Relaxed surfaces of AgCo3O6 (Cmcm)

Miller indices refer to the conventional cell with roughly a = 8.4 Å, b = 4.8 Å, c = 12.2 Å. A slab's termination, or an adsorbate's site, needn't be the most stable one. Unless it was free, the lattice is the bulk crystal's, which may come from another functional.

A (001) slab (2 Ag, 6 Co and 12 O atoms, net moment 4 μB), relaxed in r2SCAN with the first 7 atoms held:
20
Lattice="4.848 0 0 -2.424 4.1749 0 0 0 24.4575" pbc="T T F"
Ag 3.242 0 11.187
O 3.228 0 13.27
O 0.812 1.383 13.278
O -1.612 2.792 13.278
Co 0 0 14.222
Co 2.424 1.421 14.222
Co 0 2.754 14.222
O 1.638 0.009 7.25
O -0.796 1.394 7.239
O 1.628 2.799 7.24
Co 0.033 0.009 8.145
Co 2.431 1.421 8.141
Co 0.007 2.772 8.14
O 3.247 0.009 9.112
O 0.826 1.398 9.114
O -1.598 2.795 9.114
O 4.029 1.392 15.212
O 1.617 2.789 15.212
O -0.808 4.168 15.194
Ag -1.607 2.811 16.877
